Relaxed crystal structures

Sc2CuSe (Cmcm), relaxed in r2SCAN:
{"group": "Cmcm", "cell": {"a": 3.73, "b": 21.272, "c": 3.852}, "sites": [["Sc", "4c", 0, 0.0648, 0.25], ["Sc", "4c", 0, 0.3253, 0.25], ["Cu", "4c", 0, 0.4602, 0.25], ["Se", "4c", 0, 0.1929, 0.25]]}

Sc2CuSe (Pnma), relaxed in r2SCAN:
{"group": "Pnma", "cell": {"a": 15.001, "b": 3.726, "c": 5.504}, "sites": [["Sc", "4c", 0.1633, 0.75, 0.1382], ["Sc", "4c", 0.0713, 0.25, 0.6524], ["Cu", "4c", 0.0296, 0.25, 0.1334], ["Se", "4c", 0.2025, 0.75, 0.6366]]}

Sc7Au2Te2 (Imm2), relaxed in r2SCAN:
{"group": "Imm2", "cell": {"a": 3.861, "b": 14.425, "c": 9.114}, "sites": [["Sc", "2a", 0, 0, 0], ["Sc", "4d", 0, 0.1274, 0.41], ["Sc", "4d", 0, 0.3161, 0.624], ["Sc", "4d", 0, 0.3583, 0.2628], ["Au", "4d", 0, 0.2366, 0.9299], ["Te", "2a", 0, 0, 0.661], ["Te", "2b", 0, 0.5, 0.7585]]}

Sc3AgS (Cmcm), relaxed in r2SCAN:
{"group": "Cmcm", "cell": {"a": 3.61, "b": 11.908, "c": 9.581}, "sites": [["Sc", "4c", 0, 0.9374, 0.25], ["Sc", "8f", 0, 0.641, 0.0647], ["Ag", "4c", 0, 0.2528, 0.25], ["S", "4a", 0, 0, 0]]}
